Relaxed structures from a DFT study of these cases:
- solid Cr(hfac)3; molecular crystal, 4 formula units per primitive cell
- gaseous Cr(hfac)3; 4 formula units per primitive cell

They can include metastable forms, forms that only their symmetry keeps from distorting, and reference structures, such as a clean host or a free molecule. Many lattices were held, and may come from another functional.

The crystal (CrC15H3O6F18, net moment 12 μB), relaxed in rev-vdW-DF2 with the lattice free:
{"group": "P2_1/c", "cell": {"a": 8.747, "b": 12.93, "c": 20.703, "beta": 112.97}, "sites": [["C", "4e", 0.0268, 0.207, 0.2502], ["C", "4e", 0.0516, 0.6319, 0.3004], ["C", "4e", 0.1871, 0.743, 0.1022], ["C", "4e", 0.1993, 0.2081, 0.285], ["C", "4e", 0.2141, 0.6413, 0.6204], ["C", "4e", 0.2395, 0.6406, 0.3435], ["C", "4e", 0.2469, 0.065, 0.6498], ["C", "4e", 0.2475, 0.5741, 0.5748], ["C", "4e", 0.2697, 0.5733, 0.9244], ["C", "4e", 0.2743, 0.0314, 0.0899], ["C", "4e", 0.2829, 0.2089, 0.8406], ["C", "4e", 0.2887, 0.1033, 0.0333], ["C", "4e", 0.3336, 0.5563, 0.866], ["C", "4e", 0.4332, 0.0443, 0.6698], ["C", "4e", 0.4965, 0.0598, 0.618], ["Cr", "4e", 0.25, 0.0165, 0.2248], ["F", "4e", 0.0518, 0.7064, 0.1116], ["F", "4e", 0.1323, 0.1323, 0.9889], ["F", "4e", 0.1376, 0.6382, 0.903], ["F", "4e", 0.1563, 0.0379, 0.5822], ["F", "4e", 0.1672, 0.7232, 0.0352], ["F", "4e", 0.1726, 0.1419, 0.8482], ["F", "4e", 0.1867, 0.0134, 0.6916], ["F", "4e", 0.219, 0.0191, 0.4414], ["F", "4e", 0.2234, 0.1685, 0.6564], ["F", "4e", 0.268, 0.655, 0.4126], ["F", "4e", 0.3082, 0.7216, 0.3226], ["F", "4e", 0.3208, 0.5538, 0.3388], ["F", "4e", 0.3215, 0.6881, 0.1455], ["F", "4e", 0.3616, 0.0558, 0.9944], ["F", "4e", 0.3678, 0.2454, 0.404], ["F", "4e", 0.3745, 0.1904, 0.0611], ["F", "4e", 0.3879, 0.6125, 0.9838], ["F", "4e", 0.3942, 0.1542, 0.8232], ["H", "4e", 0.0465, 0.733, 0.7386], ["H", "4e", 0.2497, 0.6038, 0.526], ["H", "4e", 0.4116, 0.079, 0.5649], ["O", "4e", 0.0151, 0.0546, 0.1822], ["O", "4e", 0.2045, 0.6186, 0.6788], ["O", "4e", 0.2168, 0.5384, 0.8062], ["O", "4e", 0.2799, 0.0784, 0.1449], ["O", "4e", 0.3036, 0.1462, 0.2764], ["O", "4e", 0.4862, 0.5189, 0.7665]]}

A free molecule (15 C, 1 Cr, 18 F, 3 H and 6 O atoms, net moment 3 μB), relaxed in rev-vdW-DF2:
43
pbc="F F F"
H 2.587 0.837 -3.571
H -2.936 -3.201 0.03
H 0.182 2.301 3.698
F 2.199 -2.813 -3.031
F 3.582 -1.293 -3.806
F 3.852 -2.088 -1.776
F -0.095 3.389 -3.223
F 1.953 3.08 -3.954
F 1.619 3.966 -1.971
F -2.281 -4.244 2.049
F -1.481 -2.664 3.351
F -0.11 -4.015 2.289
F -2.522 -2.067 -3.37
F -4.101 -2.657 -1.962
F -3.817 -0.538 -2.467
F 3.378 0.433 3.11
F 3.442 2.393 2.118
F 2.516 2.193 4.102
F -2.142 2.7 3.943
F -3.255 1.126 2.889
F -2.916 3.07 1.92
O 1.347 -1.024 -1.091
O 0.37 1.579 -1.185
O -0.272 -1.503 1.116
O -1.349 -0.567 -1.274
O 1.486 0.617 1.124
O -1.266 0.997 0.984
C 1.969 0.636 -2.702
C -2.178 -2.424 -0.007
C 0.156 1.764 2.754
C 2.006 -0.629 -2.11
C 1.154 1.649 -2.19
C -1.227 -2.343 1.014
C -2.156 -1.538 -1.087
C 1.347 1.285 2.203
C -1.065 1.585 2.099
C 2.924 -1.716 -2.694
C 1.16 3.037 -2.851
C -1.279 -3.337 2.186
C -3.17 -1.705 -2.231
C 2.685 1.578 2.902
C -2.357 2.133 2.727
Cr 0.06 0.018 -0.061

A free molecule (15 C, 1 Cr, 18 F, 3 H and 6 O atoms, net moment 3 μB), relaxed in rev-vdW-DF2:
43
pbc="F F F"
H 2.905 -3.278 -0.323
H -2.088 0.794 3.819
H -0.792 2.474 -3.541
F 4.285 -0.519 1.69
F 3.052 -1.75 3.031
F 4.301 -2.708 1.498
F -0.193 -4.143 -2.093
F 1.989 -4.374 -2.21
F 0.975 -2.876 -3.458
F 0.445 3.381 3.181
F -1.551 3.087 4.05
F -1.346 3.948 2.039
F -1.584 -2.834 3.319
F -2.962 -1.37 4.205
F -3.412 -2.252 2.244
F 2.514 3.26 -2.152
F 2.764 1.454 -3.381
F 1.439 3.07 -4.059
F -3.147 2.269 -3.609
F -3.866 2.06 -1.543
F -3.665 0.284 -2.823
O 1.58 -0.52 1.018
O 0.186 -1.53 -1.168
O -0.217 1.568 1.163
O -1.093 -1.07 1.233
O 1.108 1.038 -1.198
O -1.617 0.534 -0.949
C 2.182 -2.472 -0.235
C -1.576 0.599 2.882
C -0.6 1.87 -2.659
C 2.332 -1.522 0.779
C 1.115 -2.405 -1.134
C -0.871 1.631 2.257
C -1.632 -0.679 2.321
C 0.713 1.709 -2.21
C -1.67 1.27 -1.99
C 3.512 -1.632 1.759
C 0.976 -3.468 -2.236
C -0.834 3.028 2.897
C -2.411 -1.794 3.038
C 1.868 2.387 -2.966
C -3.104 1.477 -2.505
Cr -0.01 0.004 0.018
